Relaxed structures from a DFT study of these cases:
- MoO2Cl2 adsorbed on a full inhibitor layer of trimethoxy(propyl)silane (bound by Si(nPr)(OMe)3 + H* → SiC5H13O2* + CH4O; 1.8 per nm²) on TiN(111), with a full layer of O in the places of the next N, and H on one O in three
- the reaction O-H* + MoO2Cl2 → O-MoOCl2(OH)* at a full inhibitor layer of trimethoxy(propyl)silane (bound by Si(nPr)(OMe)3 + H* → SiC5H13O2* + CH4O; 1.8 per nm²) on TiN(111), with a full layer of O in the places of the next N, and H on one O in three
- the reaction O-H* + MoO2Cl2 → O-MoO2Cl* + HCl at a full inhibitor layer of trimethoxy(propyl)silane (bound by Si(nPr)(OMe)3 + H* → SiC5H13O2* + CH4O; 1.8 per nm²) on TiN(111), with a full layer of O in the places of the next N, and H on one O in three
- the reaction O-[C5H13O2Si]* + MoO2Cl2 → O-MoO2Cl* + [C5H13O2Si]Cl at a full inhibitor layer of trimethoxy(propyl)silane (bound by Si(nPr)(OMe)3 + H* → SiC5H13O2* + CH4O; 1.8 per nm²) on TiN(111), with a full layer of O in the places of the next N, and H on one O in three
- the reaction O-H* + MoO2Cl2 → O-MoO2Cl* + HCl at a full inhibitor layer of trimethoxy(propyl)silane (bound by Si(nPr)(OMe)3 + H* → SiC5H13O2* + CH4O; 1.8 per nm²), less one molecule per cell, on TiN(111), with a full layer of O in the places of the next N, and H on one O in three

They can include metastable forms and reference structures, such as a clean host or a free molecule. Learned potentials proposed many of the starting structures, and made any amorphous part.

A slab (C10Cl2H31MoN63O48Si2Ti84), relaxed in r2SCAN+rVV10 with the first 84 atoms held:
241
Lattice="13.6884 0 0 -6.8442 11.8545 0 0 0 27.5" pbc="T T F"
O 4.563 0 6
O 1.629 0.565 6
O 12.385 1.129 6
O 9.452 1.694 6
O 6.518 2.258 6
O 3.585 2.823 6
O 0.652 3.387 6
O -2.281 3.952 6
O 8.474 4.516 6
O 5.541 5.081 6
O 2.607 5.645 6
O -0.326 6.21 6
O -3.259 6.774 6
O 7.496 7.339 6
O 4.563 7.903 6
O 1.63 8.467 6
O -1.304 9.032 6
O -4.237 9.597 6
O 6.518 10.161 6
O 3.585 10.726 6
O 0.652 11.29 6
Ti 9.126 0 6.95
Ti 6.192 0.565 6.95
Ti 3.259 1.129 6.95
Ti 0.326 1.694 6.95
Ti 11.081 2.258 6.95
Ti 8.148 2.823 6.95
Ti 5.215 3.387 6.95
Ti 2.281 3.952 6.95
Ti -0.652 4.516 6.95
Ti 10.103 5.081 6.95
Ti 7.17 5.645 6.95
Ti 4.237 6.21 6.95
Ti 1.304 6.774 6.95
Ti -1.63 7.339 6.95
Ti -4.563 7.903 6.95
Ti 6.192 8.467 6.95
Ti 3.259 9.032 6.95
Ti 0.326 9.597 6.95
Ti -2.607 10.161 6.95
Ti -5.541 10.726 6.95
Ti 5.215 11.29 6.95
N 0 0 8.169
N 10.755 0.565 8.169
N 7.822 1.129 8.169
N 4.889 1.694 8.169
N 1.956 2.258 8.169
N -0.978 2.823 8.169
N 9.777 3.387 8.169
N 6.844 3.952 8.169
N 3.911 4.516 8.169
N 0.978 5.081 8.169
N -1.956 5.645 8.169
N 8.8 6.21 8.169
N 5.866 6.774 8.169
N 2.933 7.339 8.169
N 0 7.903 8.169
N -2.933 8.467 8.169
N 7.822 9.032 8.169
N 4.889 9.597 8.169
N 1.956 10.161 8.169
N -0.978 10.726 8.169
N -3.911 11.29 8.169
Ti 4.563 0 9.389
Ti 1.629 0.565 9.389
Ti 12.385 1.129 9.389
Ti 9.452 1.694 9.389
Ti 6.518 2.258 9.389
Ti 3.585 2.823 9.389
Ti 0.652 3.387 9.389
Ti -2.281 3.952 9.389
Ti 8.474 4.516 9.389
Ti 5.541 5.081 9.389
Ti 2.607 5.645 9.389
Ti -0.326 6.21 9.389
Ti -3.259 6.774 9.389
Ti 7.496 7.339 9.389
Ti 4.563 7.903 9.389
Ti 1.63 8.467 9.389
Ti -1.304 9.032 9.389
Ti -4.237 9.597 9.389
Ti 6.518 10.161 9.389
Ti 3.585 10.726 9.389
Ti 0.652 11.29 9.389
N 6.2 0.562 10.615
N 3.268 1.125 10.615
N 0.323 1.697 10.609
N 11.081 2.253 10.611
N 8.147 2.817 10.618
N 5.219 3.387 10.613
N 2.284 3.949 10.61
N -0.646 4.513 10.608
N 10.108 5.082 10.614
N 7.174 5.649 10.611
N 4.236 6.208 10.61
N 1.302 6.779 10.616
N -1.62 7.338 10.614
N -4.561 7.9 10.612
N 6.192 8.471 10.607
N 3.261 9.033 10.618
N 0.326 9.597 10.614
N -2.604 10.155 10.612
N -5.534 10.728 10.615
N 5.213 11.289 10.614
N 2.279 11.848 10.611
Ti 10.739 0.568 11.842
Ti 4.908 1.686 11.834
Ti 1.955 2.243 11.806
Ti -0.988 2.826 11.838
Ti 9.779 3.384 11.822
Ti 6.863 3.958 11.836
Ti 0.991 5.089 11.827
Ti -1.944 5.644 11.837
Ti 5.862 6.786 11.825
Ti 2.938 7.335 11.825
Ti -2.924 8.463 11.842
Ti 7.821 9.028 11.833
Ti 4.895 9.592 11.847
Ti -0.978 10.73 11.843
Ti -3.888 11.282 11.842
Ti -6.84 11.85 11.831
Ti 7.837 1.119 11.853
Ti 3.911 4.516 11.85
Ti 8.806 6.197 11.851
Ti 0.013 7.913 11.859
Ti 1.944 10.152 11.855
N 1.628 0.567 13.062
N 12.403 1.129 13.052
N 9.454 1.698 13.078
N 6.518 2.264 13.074
N 3.597 2.83 13.056
N 0.664 3.384 13.06
N -2.266 3.944 13.056
N 8.482 4.52 13.065
N 5.545 5.058 13.052
N 2.61 5.644 13.062
N -0.323 6.199 13.069
N -3.266 6.781 13.057
N 7.512 7.33 13.063
N 4.56 7.899 13.068
N 1.623 8.451 13.072
N -1.291 9.02 13.072
N -4.238 9.606 13.065
N 6.503 10.154 13.065
N 3.594 10.721 13.059
N 0.657 11.304 13.077
N -2.29 11.85 13.066
Ti 3.269 1.194 14.229
Ti 11.116 2.217 14.239
Ti 8.134 2.865 14.213
Ti 10.165 5.085 14.187
Ti 7.104 5.636 14.25
Ti 4.282 6.182 14.228
Ti 1.307 6.714 14.236
Ti 6.245 8.422 14.246
Ti 3.213 9.05 14.207
Ti -2.565 10.119 14.242
Ti -5.614 10.709 14.249
Ti 6.133 0.528 14.253
Ti 0.338 1.701 14.322
Ti 2.281 3.949 14.293
Ti -0.64 4.52 14.311
Ti -1.69 7.309 14.266
Ti -4.545 7.981 14.276
Ti 0.34 9.648 14.251
Ti 5.23 11.35 14.263
Ti 2.333 11.802 14.27
Ti 5.228 3.377 14.361
O 1.961 2.253 15.247
O -0.962 2.82 15.234
O 3.923 4.504 15.228
O 0.009 0.013 15.254
O 10.75 0.561 15.258
O 7.837 1.146 15.331
O 4.895 1.695 15.255
O 6.857 3.957 15.261
O 0.988 5.058 15.26
O -1.942 5.631 15.266
O 8.795 6.206 15.332
O 5.869 6.779 15.251
O 0.001 7.895 15.33
O -2.928 8.455 15.263
O 7.823 9.033 15.251
O 4.901 9.592 15.348
O 1.964 10.147 15.261
O -3.928 11.292 15.314
O -1.024 10.739 15.422
O 9.826 3.414 15.494
O 2.97 7.304 15.489
H 7.849 1.106 16.312
H 8.895 5.914 16.282
H -0.089 8.08 16.316
H 4.684 9.4 16.302
H -3.802 11.344 16.296
H 11.898 1.24 17.144
Si 9.896 3.538 17.163
H 4.993 5.802 17.248
Si 3.089 7.317 17.169
H -1.401 3.804 17.42
H 2.798 4.344 17.389
O 9.453 5.099 17.534
O 3.791 8.775 17.526
O -0.672 8.937 17.497
O 0.532 11.638 17.481
O 8.714 2.527 17.641
H 3.184 10.752 17.608
H 5.09 3.37 17.674
O 1.553 7.269 17.679
Mo -0.834 10.639 17.713
H 0.425 2.187 17.791
H -2.381 6.048 17.785
C 4.136 5.981 17.904
C 11.535 3.218 17.959
H -3.821 7.055 18.001
Cl -2.985 11.56 18.031
C 12.014 1.765 18.091
C 3.432 4.651 18.223
C -3.394 6.07 18.189
C 3.169 9.862 18.237
C -0.216 1.692 18.526
C 4.434 3.546 18.531
H 2.131 9.629 18.47
H 0.123 0.658 18.617
H 11.378 1.238 18.811
H 3.934 2.605 18.766
H 4.566 6.402 18.822
C 8.318 2.443 19.015
H 11.478 3.671 18.96
C 1.14 7.066 19.03
H 7.671 1.574 19.119
H 2.763 4.787 19.078
H 0.61 6.114 19.098
H 3.728 10.039 19.156
H 7.774 3.345 19.303
H -3.382 5.883 19.263
H 0.469 7.877 19.314
H 5.062 3.818 19.384
H -0.061 2.183 19.491
H 9.188 2.316 19.666
H 1.991 7.044 19.717
Cl -0.639 10.569 20.032

A slab (C10Cl2H31MoN63O48Si2Ti84, net moment 1 μB), relaxed in r2SCAN+rVV10 with the first 84 atoms held:
241
Lattice="13.6884 0 0 -6.8442 11.8545 0 0 0 27.5" pbc="T T F"
O 4.563 0 6
O 1.629 0.565 6
O 12.385 1.129 6
O 9.452 1.694 6
O 6.518 2.258 6
O 3.585 2.823 6
O 0.652 3.387 6
O -2.281 3.952 6
O 8.474 4.516 6
O 5.541 5.081 6
O 2.607 5.645 6
O -0.326 6.21 6
O -3.259 6.774 6
O 7.496 7.339 6
O 4.563 7.903 6
O 1.63 8.467 6
O -1.304 9.032 6
O -4.237 9.597 6
O 6.518 10.161 6
O 3.585 10.726 6
O 0.652 11.29 6
Ti 9.126 0 6.95
Ti 6.192 0.565 6.95
Ti 3.259 1.129 6.95
Ti 0.326 1.694 6.95
Ti 11.081 2.258 6.95
Ti 8.148 2.823 6.95
Ti 5.215 3.387 6.95
Ti 2.281 3.952 6.95
Ti -0.652 4.516 6.95
Ti 10.103 5.081 6.95
Ti 7.17 5.645 6.95
Ti 4.237 6.21 6.95
Ti 1.304 6.774 6.95
Ti -1.63 7.339 6.95
Ti -4.563 7.903 6.95
Ti 6.192 8.467 6.95
Ti 3.259 9.032 6.95
Ti 0.326 9.597 6.95
Ti -2.607 10.161 6.95
Ti -5.541 10.726 6.95
Ti 5.215 11.29 6.95
N 0 0 8.169
N 10.755 0.565 8.169
N 7.822 1.129 8.169
N 4.889 1.694 8.169
N 1.956 2.258 8.169
N -0.978 2.823 8.169
N 9.777 3.387 8.169
N 6.844 3.952 8.169
N 3.911 4.516 8.169
N 0.978 5.081 8.169
N -1.956 5.645 8.169
N 8.8 6.21 8.169
N 5.866 6.774 8.169
N 2.933 7.339 8.169
N 0 7.903 8.169
N -2.933 8.467 8.169
N 7.822 9.032 8.169
N 4.889 9.597 8.169
N 1.956 10.161 8.169
N -0.978 10.726 8.169
N -3.911 11.29 8.169
Ti 4.563 0 9.389
Ti 1.629 0.565 9.389
Ti 12.385 1.129 9.389
Ti 9.452 1.694 9.389
Ti 6.518 2.258 9.389
Ti 3.585 2.823 9.389
Ti 0.652 3.387 9.389
Ti -2.281 3.952 9.389
Ti 8.474 4.516 9.389
Ti 5.541 5.081 9.389
Ti 2.607 5.645 9.389
Ti -0.326 6.21 9.389
Ti -3.259 6.774 9.389
Ti 7.496 7.339 9.389
Ti 4.563 7.903 9.389
Ti 1.63 8.467 9.389
Ti -1.304 9.032 9.389
Ti -4.237 9.597 9.389
Ti 6.518 10.161 9.389
Ti 3.585 10.726 9.389
Ti 0.652 11.29 9.389
N 6.201 0.563 10.614
N 3.267 1.125 10.616
N 0.323 1.696 10.61
N 11.081 2.252 10.611
N 8.148 2.82 10.616
N 5.221 3.385 10.612
N 2.286 3.948 10.61
N -0.645 4.512 10.608
N 10.107 5.083 10.614
N 7.17 5.648 10.61
N 4.236 6.207 10.612
N 1.304 6.778 10.614
N -1.622 7.338 10.61
N 9.126 7.899 10.611
N 6.193 8.471 10.609
N 3.263 9.033 10.618
N 0.326 9.6 10.611
N -2.605 10.156 10.612
N -5.535 10.728 10.616
N 5.214 11.288 10.615
N 2.281 11.849 10.61
Ti 10.74 0.566 11.843
Ti 7.84 1.123 11.842
Ti 4.907 1.683 11.837
Ti 1.955 2.242 11.809
Ti -0.989 2.826 11.841
Ti 9.783 3.386 11.824
Ti 6.863 3.959 11.838
Ti 3.916 4.511 11.844
Ti 0.998 5.085 11.82
Ti -1.945 5.641 11.828
Ti 8.797 6.196 11.844
Ti 5.862 6.785 11.831
Ti 2.941 7.337 11.825
Ti 0.012 7.914 11.85
Ti -2.932 8.462 11.833
Ti 7.822 9.029 11.836
Ti 1.948 10.157 11.848
Ti -0.98 10.735 11.836
Ti -3.888 11.281 11.846
Ti -6.839 11.849 11.834
Ti 4.894 9.591 11.851
N 1.628 0.566 13.065
N 12.402 1.128 13.057
N 9.455 1.696 13.074
N 6.517 2.26 13.068
N 3.595 2.833 13.055
N 0.664 3.385 13.06
N -2.268 3.943 13.054
N 8.483 4.523 13.062
N 5.545 5.061 13.054
N 2.607 5.65 13.067
N -0.328 6.2 13.057
N -3.254 6.781 13.057
N 7.514 7.33 13.067
N 4.56 7.898 13.072
N 1.627 8.451 13.061
N -1.295 9.023 13.06
N -4.238 9.607 13.065
N 6.503 10.153 13.07
N 3.596 10.72 13.061
N 0.653 11.295 13.077
N -2.288 11.85 13.067
Ti 3.274 1.196 14.23
Ti 11.115 2.218 14.245
Ti 8.132 2.863 14.2
Ti 10.163 5.088 14.181
Ti 4.277 6.18 14.23
Ti 3.212 9.046 14.208
Ti -2.562 10.122 14.238
Ti 6.135 0.527 14.251
Ti 0.339 1.701 14.323
Ti 2.278 3.952 14.294
Ti -0.646 4.517 14.297
Ti 7.11 5.635 14.251
Ti 1.261 6.747 14.253
Ti -1.643 7.322 14.302
Ti -4.542 7.984 14.275
Ti 6.243 8.418 14.255
Ti 0.342 9.602 14.269
Ti -5.613 10.709 14.252
Ti 5.227 11.352 14.273
Ti 2.333 11.799 14.263
Ti 5.227 3.38 14.35
O 1.962 2.257 15.248
O -0.964 2.825 15.234
O 3.92 4.501 15.232
O -2.924 8.45 15.248
O 0.01 0.013 15.258
O 10.749 0.562 15.264
O 7.837 1.146 15.322
O 4.902 1.694 15.252
O 6.86 3.949 15.265
O 0.99 5.068 15.258
O -1.944 5.639 15.255
O 8.816 6.215 15.334
O 5.869 6.773 15.26
O -0.007 7.897 15.257
O 7.826 9.03 15.252
O 1.957 10.151 15.261
O -3.922 11.289 15.328
O 4.895 9.589 15.353
O -1.004 10.721 15.419
O 9.797 3.408 15.493
O 2.951 7.303 15.486
H 7.893 1.139 16.303
H 8.921 5.942 16.287
H 4.642 9.395 16.3
H -3.802 11.372 16.304
H -0.476 8.416 16.723
Si 9.781 3.504 17.163
H 4.88 5.786 17.209
Si 3.003 7.326 17.177
H 12.003 1.518 17.27
H -1.595 4.154 17.308
H 2.726 4.297 17.433
O 9.029 4.933 17.542
O 3.72 8.783 17.498
O -0.949 8.872 17.468
O 0.47 11.703 17.503
O 8.842 2.257 17.643
H 0.444 2.762 17.614
H 4.964 3.289 17.691
H 0.624 5.522 17.683
Mo -0.865 10.698 17.704
H 3.021 10.718 17.674
O 1.507 7.41 17.768
C 11.458 3.518 17.933
H 7.082 4.244 17.861
C 4.045 5.969 17.892
H 7.314 6.001 17.917
Cl -2.913 11.768 18.04
C 12.129 2.152 18.15
C 7.749 5.038 18.19
C 3.365 4.638 18.251
C 0.635 6.414 18.31
C 3.188 9.846 18.309
H -0.363 6.846 18.353
C -0.074 2.294 18.455
H 0.394 1.323 18.632
C 4.375 3.547 18.575
H 4.496 6.401 18.796
H 2.242 9.548 18.76
H 3.881 2.637 18.915
H -2.318 4.051 18.888
H 11.627 1.631 18.973
C 8.651 1.934 19.026
H 2.709 4.786 19.112
H 3.916 10.079 19.086
H 8.946 0.898 19.191
H 7.594 2.04 19.273
H 0.091 2.915 19.34
H 7.883 5 19.272
H 0.95 6.153 19.321
H 5.062 3.873 19.363
H 9.244 2.586 19.675
Cl -0.643 10.453 20.005

A slab (C10ClH30MoN63O48Si2Ti84), relaxed in r2SCAN+rVV10 with the first 84 atoms held:
239
Lattice="13.6884 0 0 -6.8442 11.8545 0 0 0 27.5" pbc="T T F"
O 4.563 0 6
O 1.629 0.565 6
O 12.385 1.129 6
O 9.452 1.694 6
O 6.518 2.258 6
O 3.585 2.823 6
O 0.652 3.387 6
O -2.281 3.952 6
O 8.474 4.516 6
O 5.541 5.081 6
O 2.607 5.645 6
O -0.326 6.21 6
O -3.259 6.774 6
O 7.496 7.339 6
O 4.563 7.903 6
O 1.63 8.467 6
O -1.304 9.032 6
O -4.237 9.597 6
O 6.518 10.161 6
O 3.585 10.726 6
O 0.652 11.29 6
Ti 9.126 0 6.95
Ti 6.192 0.565 6.95
Ti 3.259 1.129 6.95
Ti 0.326 1.694 6.95
Ti 11.081 2.258 6.95
Ti 8.148 2.823 6.95
Ti 5.215 3.387 6.95
Ti 2.281 3.952 6.95
Ti -0.652 4.516 6.95
Ti 10.103 5.081 6.95
Ti 7.17 5.645 6.95
Ti 4.237 6.21 6.95
Ti 1.304 6.774 6.95
Ti -1.63 7.339 6.95
Ti -4.563 7.903 6.95
Ti 6.192 8.467 6.95
Ti 3.259 9.032 6.95
Ti 0.326 9.597 6.95
Ti -2.607 10.161 6.95
Ti -5.541 10.726 6.95
Ti 5.215 11.29 6.95
N 0 0 8.169
N 10.755 0.565 8.169
N 7.822 1.129 8.169
N 4.889 1.694 8.169
N 1.956 2.258 8.169
N -0.978 2.823 8.169
N 9.777 3.387 8.169
N 6.844 3.952 8.169
N 3.911 4.516 8.169
N 0.978 5.081 8.169
N -1.956 5.645 8.169
N 8.8 6.21 8.169
N 5.866 6.774 8.169
N 2.933 7.339 8.169
N 0 7.903 8.169
N -2.933 8.467 8.169
N 7.822 9.032 8.169
N 4.889 9.597 8.169
N 1.956 10.161 8.169
N -0.978 10.726 8.169
N -3.911 11.29 8.169
Ti 4.563 0 9.389
Ti 1.629 0.565 9.389
Ti 12.385 1.129 9.389
Ti 9.452 1.694 9.389
Ti 6.518 2.258 9.389
Ti 3.585 2.823 9.389
Ti 0.652 3.387 9.389
Ti -2.281 3.952 9.389
Ti 8.474 4.516 9.389
Ti 5.541 5.081 9.389
Ti 2.607 5.645 9.389
Ti -0.326 6.21 9.389
Ti -3.259 6.774 9.389
Ti 7.496 7.339 9.389
Ti 4.563 7.903 9.389
Ti 1.63 8.467 9.389
Ti -1.304 9.032 9.389
Ti -4.237 9.597 9.389
Ti 6.518 10.161 9.389
Ti 3.585 10.726 9.389
Ti 0.652 11.29 9.389
N 6.196 0.563 10.613
N 3.267 1.124 10.615
N 0.323 1.696 10.612
N 11.082 2.256 10.609
N 8.149 2.82 10.615
N 5.218 3.392 10.611
N 2.286 3.947 10.611
N -0.65 4.515 10.608
N 10.106 5.084 10.617
N 7.177 5.647 10.611
N 4.243 6.21 10.609
N 1.308 6.773 10.611
N -1.624 7.341 10.616
N 9.126 7.899 10.616
N 6.193 8.471 10.609
N 3.264 9.031 10.611
N 0.324 9.594 10.609
N -2.605 10.154 10.608
N -5.537 10.726 10.613
N 5.214 11.29 10.61
N 2.28 11.85 10.607
Ti 10.742 0.57 11.839
Ti 7.835 1.124 11.838
Ti 4.909 1.702 11.825
Ti 1.959 2.247 11.812
Ti -0.989 2.829 11.845
Ti 9.783 3.389 11.821
Ti 6.858 3.953 11.84
Ti 3.91 4.524 11.842
Ti 0.988 5.082 11.825
Ti -1.947 5.644 11.846
Ti 5.877 6.785 11.844
Ti 2.939 7.338 11.826
Ti 0.02 7.897 11.831
Ti -2.93 8.462 11.845
Ti 7.822 9.025 11.822
Ti 4.897 9.595 11.841
Ti 1.953 10.149 11.839
Ti -0.97 10.723 11.832
Ti -3.896 11.276 11.844
Ti 6.84 11.838 11.835
Ti 8.802 6.207 11.867
N 3.603 10.723 13.049
N 1.635 0.581 13.056
N 12.405 1.133 13.051
N 9.454 1.701 13.069
N 6.515 2.256 13.065
N 3.59 2.814 13.068
N 0.662 3.386 13.065
N -2.271 3.945 13.062
N 8.482 4.524 13.073
N 5.543 5.06 13.054
N 2.617 5.635 13.055
N -0.334 6.205 13.065
N -3.262 6.772 13.065
N 7.506 7.33 13.068
N 4.554 7.895 13.06
N 1.615 8.459 13.056
N -1.306 9.026 13.077
N -4.227 9.602 13.057
N 6.518 10.157 13.07
N 0.655 11.307 13.062
N -2.289 11.85 13.066
Ti 11.121 2.216 14.239
Ti 8.118 2.853 14.191
Ti 10.171 5.076 14.214
Ti 4.285 6.169 14.24
Ti 1.302 6.712 14.184
Ti -4.531 7.943 14.219
Ti 6.191 8.421 14.191
Ti 3.209 9.061 14.191
Ti 0.331 9.663 14.243
Ti -5.532 10.784 14.227
Ti 2.325 11.799 14.243
Ti 6.125 0.534 14.261
Ti 3.262 1.134 14.316
Ti 0.331 1.7 14.319
Ti 5.217 3.389 14.329
Ti 2.275 3.948 14.296
Ti -0.641 4.519 14.305
Ti 7.099 5.629 14.268
Ti -1.707 7.319 14.283
Ti -2.615 10.162 14.335
Ti 5.234 11.364 14.261
O -0.968 2.822 15.242
O 3.911 4.508 15.247
O 0.009 0.002 15.256
O 10.743 0.557 15.256
O 4.901 1.699 15.26
O 1.962 2.255 15.255
O 6.861 3.943 15.267
O 0.989 5.08 15.263
O -1.939 5.637 15.281
O 5.871 6.788 15.26
O -2.937 8.47 15.28
O 4.884 9.598 15.345
O 1.954 10.147 15.253
O -0.977 10.714 15.258
O -3.913 11.285 15.251
O 7.838 1.12 15.358
O 8.803 6.204 15.358
O 0.009 7.904 15.358
O 7.825 9.054 15.446
O 9.787 3.38 15.503
O 2.934 7.323 15.457
H 8.035 1.306 16.303
H 8.858 5.99 16.318
H 0.246 7.841 16.308
H 4.703 9.507 16.306
H 11.894 1.083 17.145
Si 2.921 7.378 17.129
Si 9.783 3.368 17.168
H 4.944 6.111 17.33
H -1.548 3.655 17.39
Mo 7.72 9.12 17.355
O 3.497 8.855 17.514
O 8.633 2.273 17.633
H 6.844 3.357 17.646
O 9.267 4.874 17.611
O 1.345 7.315 17.612
H 3.59 5.09 17.724
H 3.141 10.87 17.671
H 0.363 2.119 17.8
H -0.303 6.092 17.756
O 6.336 9.974 17.828
C 4 6.092 17.887
O 7.569 7.515 17.883
C 11.424 3.044 17.952
H 1.234 5.247 17.952
C 11.97 1.616 18.091
C 0.697 6.167 18.185
H 1.793 9.84 18.197
C 2.878 9.95 18.193
C 7.39 2.643 18.264
H 6.8 1.733 18.376
Cl -4.147 10.022 18.352
C -0.265 1.619 18.544
H 0.112 0.602 18.665
H 11.352 1.063 18.806
C 9.515 5.401 18.922
H -3.194 5.884 18.947
H 11.373 3.495 18.951
H 8.743 6.134 19.135
H 7.578 3.071 19.249
H 3.256 9.991 19.216
H 6.237 5.419 19.349
H 0.627 6.3 19.265
C 4.29 6.34 19.373
H -0.145 2.145 19.496
H 4.679 7.355 19.499
H 9.485 4.613 19.678
H 4.936 4.317 19.814
C 5.305 5.341 19.914
H 3.366 6.286 19.959
H 5.528 5.521 20.968
